Relaxed structures from a DFT study of these cases:
- the reaction Mg* + 2 Cl* → Mg vacancy + MgCl2(g) at a top Mg atom (originally bonded to 5 Cl) on MgCl2(10-14)
- a top Mg atom (originally bonded to 5 Cl) carrying 1 NH3 on MgCl2(10-14)
- the reaction Mg(NH3)* + NH3(g) → Mg(NH3)2* at a top Mg atom (originally bonded to 5 Cl) on MgCl2(10-14)
- the reaction Mg(NH3)2* + 2 Cl* → Mg vacancy + MgCl2(NH3)2(g) at a top Mg atom (originally bonded to 5 Cl) on MgCl2(10-14)
- a top Mg atom (originally bonded to 5 Cl) carrying 2 NH3 on MgCl2(10-14)
- the reaction Mg* + 2 Cl* + 2 NH3(g) → Mg vacancy + MgCl2(NH3)2(g) at a top Mg atom (originally bonded to 5 Cl) on MgCl2(10-14)
- the etch reaction MgCl2(s) + 2 NH3(g) → MgCl2(NH3)2(g) of bulk MgCl2 (R-3m)

They can include metastable forms and reference structures, such as a clean host or a free molecule. Learned potentials proposed many of the starting structures, and made any amorphous part.

A slab (48 Cl, 6 H, 24 Mg and 2 N atoms), relaxed in r2SCAN+rVV10 with the first 18 atoms held:
80
Lattice="13.0282 0 0 -5.1109 11.9838 0 0 0 27.5" pbc="T T F"
Cl 9.892 1.832 6.002
Cl 6.869 3.83 6.003
Cl 3.846 5.826 6.003
Cl 0.823 7.823 6.002
Cl -2.2 9.82 6
Cl 7.805 11.818 6
Cl 5.068 1.102 6.438
Cl 2.045 3.099 6.439
Cl -0.978 5.096 6.438
Cl 9.027 7.093 6.437
Cl 6.004 9.091 6.437
Cl 2.981 11.088 6.437
Mg 7.574 1.609 6.532
Mg 4.551 3.606 6.533
Mg 1.528 5.603 6.533
Mg -1.496 7.6 6.531
Mg 8.51 9.597 6.531
Mg 5.486 11.595 6.531
Mg 4.97 0.953 8.91
Mg 1.93 2.935 8.92
Mg -1.106 4.912 8.934
Mg 8.91 6.908 8.934
Cl 3.438 8.516 8.95
Mg 5.899 8.921 8.915
Cl 0.426 10.506 8.934
Mg 2.881 10.937 8.899
Cl 2.526 0.514 8.962
Cl 7.439 1.404 8.964
Cl -0.523 2.5 8.983
Cl 4.415 3.394 8.96
Cl 9.467 4.485 9.025
Cl 1.374 5.381 8.957
Cl 6.463 6.492 8.996
Cl -1.649 7.367 8.958
Cl 8.366 9.369 8.954
Cl 5.345 11.384 8.956
Cl 4.924 0.829 11.427
Cl 1.882 2.839 11.424
Cl 3.923 5.998 11.418
Cl 0.899 7.95 11.41
Cl 5.823 8.856 11.419
Cl -2.11 9.944 11.422
Mg 0.336 10.377 11.423
Cl 2.794 10.835 11.417
Cl 7.929 11.93 11.419
Mg 2.458 0.428 11.472
Mg -0.582 2.401 11.513
Cl -1.152 4.827 11.453
Mg 6.403 6.423 11.523
Cl 8.849 6.836 11.457
Mg 3.379 8.417 11.455
Cl 10.007 1.947 11.595
Mg 9.406 4.379 11.566
Cl 6.94 3.997 11.714
H 7.358 1.313 13.217
Mg 3.725 5.779 13.829
Mg 0.75 7.733 13.833
Mg -2.238 9.735 13.848
Mg 7.812 11.691 13.834
Cl 3.206 8.29 13.945
Cl 0.27 10.257 13.933
Cl 2.394 0.231 13.953
Cl -0.547 2.188 13.987
Cl 9.316 4.26 14.018
Cl 6.175 6.521 14.041
H 7.864 0.051 14.085
N 7.875 1.068 14.06
Cl 4.459 3.569 14.132
Mg 9.927 1.725 14.165
Mg 6.797 4.201 14.341
Cl 5.529 11.361 14.335
Cl 1.43 5.526 14.394
Cl -1.544 7.524 14.395
Cl 8.505 9.479 14.403
H 7.321 1.389 14.857
N 10.048 2.094 16.261
Cl 7.023 3.269 16.437
H 10.789 2.751 16.482
H 9.171 2.52 16.576
H 10.21 1.266 16.824

A slab (48 Cl, 6 H, 24 Mg and 2 N atoms), relaxed in r2SCAN+rVV10 with the first 18 atoms held:
80
Lattice="13.0282 0 0 -5.1109 11.9838 0 0 0 27.5" pbc="T T F"
Cl 9.892 1.832 6.002
Cl 6.869 3.83 6.003
Cl 3.846 5.826 6.003
Cl 0.823 7.823 6.002
Cl -2.2 9.82 6
Cl 7.805 11.818 6
Cl 5.068 1.102 6.438
Cl 2.045 3.099 6.439
Cl -0.978 5.096 6.438
Cl 9.027 7.093 6.437
Cl 6.004 9.091 6.437
Cl 2.981 11.088 6.437
Mg 7.574 1.609 6.532
Mg 4.551 3.606 6.533
Mg 1.528 5.603 6.533
Mg -1.496 7.6 6.531
Mg 8.51 9.597 6.531
Mg 5.486 11.595 6.531
Mg 4.97 0.953 8.91
Mg 1.931 2.935 8.92
Mg -1.106 4.913 8.934
Mg 8.91 6.908 8.934
Cl 3.438 8.516 8.95
Mg 5.899 8.921 8.916
Cl 0.426 10.506 8.935
Mg 2.881 10.937 8.899
Cl 2.526 0.514 8.962
Cl 7.44 1.404 8.963
Cl -0.522 2.5 8.984
Cl 4.415 3.395 8.96
Cl 9.467 4.485 9.024
Cl 1.374 5.381 8.956
Cl 6.463 6.492 8.996
Cl -1.649 7.367 8.958
Cl 8.366 9.369 8.954
Cl 5.345 11.384 8.955
Cl 4.924 0.83 11.427
Cl 1.883 2.839 11.423
Cl 3.923 5.998 11.417
Cl 0.899 7.95 11.41
Cl 5.824 8.856 11.419
Cl -2.11 9.945 11.422
Mg 0.336 10.378 11.424
Cl 2.794 10.835 11.417
Cl 7.929 11.931 11.42
Mg 2.458 0.428 11.472
Mg -0.582 2.402 11.514
Cl -1.153 4.827 11.453
Mg 6.403 6.423 11.522
Cl 8.849 6.836 11.457
Mg 3.38 8.416 11.455
Cl 10.008 1.947 11.596
Mg 9.405 4.378 11.565
Cl 6.939 3.996 11.713
H 7.363 1.313 13.22
Mg 3.726 5.778 13.829
Mg 0.752 7.733 13.833
Mg -2.236 9.735 13.848
Mg 7.814 11.691 13.836
Cl 3.207 8.289 13.945
Cl 0.271 10.257 13.933
Cl 2.395 0.232 13.954
Cl -0.546 2.19 13.987
Cl 9.314 4.262 14.017
Cl 6.175 6.52 14.042
H 7.872 0.048 14.08
N 7.88 1.065 14.061
Cl 4.459 3.567 14.131
Mg 9.931 1.726 14.169
Mg 6.796 4.199 14.341
Cl 5.533 11.363 14.343
Cl 1.432 5.526 14.394
Cl -1.542 7.524 14.396
Cl 8.506 9.478 14.402
H 7.324 1.38 14.86
N 10.057 2.108 16.261
Cl 7.023 3.265 16.436
H 10.779 2.791 16.469
H 9.17 2.513 16.581
H 10.249 1.291 16.832

A slab (48 Cl, 6 H, 24 Mg and 2 N atoms), relaxed in r2SCAN+rVV10 with the first 18 atoms held:
80
Lattice="13.0282 0 0 -5.1109 11.9838 0 0 0 27.5" pbc="T T F"
Cl 9.892 1.832 6.002
Cl 6.869 3.83 6.003
Cl 3.846 5.826 6.003
Cl 0.823 7.823 6.002
Cl -2.2 9.82 6
Cl 7.805 11.818 6
Cl 5.068 1.102 6.438
Cl 2.045 3.099 6.439
Cl -0.978 5.096 6.438
Cl 9.027 7.093 6.437
Cl 6.004 9.091 6.437
Cl 2.981 11.088 6.437
Mg 7.574 1.609 6.532
Mg 4.551 3.606 6.533
Mg 1.528 5.603 6.533
Mg -1.496 7.6 6.531
Mg 8.51 9.597 6.531
Mg 5.486 11.595 6.531
Mg 4.948 0.935 8.919
Mg 1.936 2.937 8.928
Mg -1.093 4.923 8.917
Mg 8.92 6.929 8.927
Mg 5.897 8.914 8.918
Mg 2.869 10.919 8.891
Cl 2.497 0.501 9.019
Cl 7.417 1.383 8.959
Cl -0.488 2.502 8.953
Cl 4.412 3.385 8.965
Cl 9.471 4.529 8.953
Cl 1.395 5.393 8.953
Cl 6.46 6.49 9.019
Cl -1.636 7.395 8.952
Cl 3.437 8.484 8.962
Cl 8.361 9.383 8.963
Cl 0.406 10.487 8.963
Cl 5.341 11.362 8.958
Cl 10.02 2.024 11.315
Cl 4.908 0.835 11.442
Cl 1.863 2.847 11.44
Cl -1.12 4.881 11.397
Cl 8.866 6.828 11.439
Cl 5.821 8.839 11.441
Cl 2.793 10.804 11.395
Mg 2.428 0.449 11.544
Mg -0.639 2.417 11.482
Mg 9.453 4.358 11.481
Cl 3.953 5.954 11.526
Mg 6.439 6.406 11.544
Cl 0.903 7.944 11.49
Mg 3.38 8.377 11.457
Cl -2.125 9.969 11.526
Mg 0.33 10.392 11.457
Cl 6.956 3.955 11.719
Cl 7.888 11.946 11.718
H 9.688 0.068 13.302
H 8.351 0.961 13.292
N 9.088 0.623 13.904
Cl -0.596 2.418 13.944
Cl 9.437 4.398 13.944
Mg 0.81 7.805 13.918
Mg 3.842 5.818 13.952
Cl 3.302 8.339 13.97
Mg -2.207 9.814 13.952
Cl 0.325 10.306 13.97
Cl 2.51 0.354 14.074
Cl 6.319 6.446 14.073
Mg 6.952 4.038 14.24
Mg -5.065 11.976 14.239
Cl 4.581 3.637 14.496
Cl 8.525 9.637 14.496
Cl 1.53 5.618 14.551
Cl -1.484 7.61 14.551
H 3.537 11.956 14.551
Mg 10.077 2.115 15.053
Cl 11.383 0.048 15.922
Cl 7.666 2.507 15.925
H -1.644 4.084 16.287
N 10.863 3.294 16.657
H 11.499 2.764 17.244
H 10.132 3.67 17.252

A slab (48 Cl, 6 H, 24 Mg and 2 N atoms), relaxed in r2SCAN+rVV10 with the first 18 atoms held:
80
Lattice="13.0282 0 0 -5.1109 11.9838 0 0 0 27.5" pbc="T T F"
Cl 9.892 1.832 6.002
Cl 6.869 3.83 6.003
Cl 3.846 5.826 6.003
Cl 0.823 7.823 6.002
Cl -2.2 9.82 6
Cl 7.805 11.818 6
Cl 5.068 1.102 6.438
Cl 2.045 3.099 6.439
Cl -0.978 5.096 6.438
Cl 9.027 7.093 6.437
Cl 6.004 9.091 6.437
Cl 2.981 11.088 6.437
Mg 7.574 1.609 6.532
Mg 4.551 3.606 6.533
Mg 1.528 5.603 6.533
Mg -1.496 7.6 6.531
Mg 8.51 9.597 6.531
Mg 5.486 11.595 6.531
Mg 4.948 0.935 8.919
Mg 1.936 2.937 8.928
Mg -1.092 4.923 8.918
Mg 8.92 6.929 8.928
Mg 5.897 8.914 8.918
Mg 2.868 10.918 8.889
Cl 2.497 0.502 9.018
Cl 7.417 1.383 8.959
Cl -0.488 2.504 8.953
Cl 4.412 3.385 8.965
Cl 9.472 4.529 8.955
Cl 1.395 5.394 8.953
Cl 6.46 6.489 9.02
Cl -1.636 7.395 8.952
Cl 3.437 8.482 8.96
Cl 8.361 9.382 8.963
Cl 0.405 10.487 8.96
Cl 5.341 11.361 8.957
Cl 10.023 2.026 11.31
Cl 4.907 0.834 11.442
Cl 1.863 2.846 11.44
Cl -1.119 4.882 11.4
Cl 8.866 6.827 11.441
Cl 5.82 8.839 11.44
Cl 2.791 10.801 11.39
Mg 2.426 0.448 11.542
Mg -0.637 2.419 11.483
Mg 9.455 4.359 11.486
Cl 3.953 5.953 11.527
Mg 6.438 6.408 11.546
Cl 0.901 7.943 11.489
Mg 3.378 8.375 11.455
Cl -2.125 9.967 11.52
Mg 0.328 10.39 11.455
Cl 6.956 3.955 11.725
Cl 7.885 11.946 11.702
H 8.307 1.02 13.249
H 9.603 0.069 13.294
N 9.014 0.654 13.88
Cl -0.602 2.407 13.946
Cl 9.436 4.394 13.949
Mg 0.81 7.809 13.919
Mg -2.212 9.81 13.947
Mg 3.839 5.825 13.954
Cl 3.301 8.346 13.967
Cl 0.322 10.307 13.967
Cl 2.495 0.345 14.07
Cl 6.316 6.451 14.076
Mg 6.946 4.046 14.247
Mg -5.088 11.957 14.215
H 8.533 0.028 14.521
Cl 4.574 3.641 14.493
Cl -1.485 7.61 14.549
Cl 8.516 9.624 14.477
Cl 1.529 5.623 14.553
Mg 10.055 2.102 15.036
Cl 11.32 0 15.857
Cl 7.65 2.526 15.942
H -1.591 3.992 16.319
N 10.838 3.248 16.665
H 10.098 3.684 17.204
H 11.396 2.688 17.302

A molecule (2 Cl, 6 H, 1 Mg and 2 N atoms), relaxed in r2SCAN+rVV10:
11
pbc="F F F"
Mg -0.436 0.676 -0.033
Cl -2.05 0.531 -1.605
Cl 0.312 2.181 1.476
N 1.343 0.346 -1.2
H 1.105 0.596 -2.155
H 1.781 -0.567 -1.242
H 2.047 1.002 -0.875
N -0.926 -0.997 1.231
H -0.94 -0.655 2.187
H -0.364 -1.84 1.228
H -1.872 -1.274 0.987
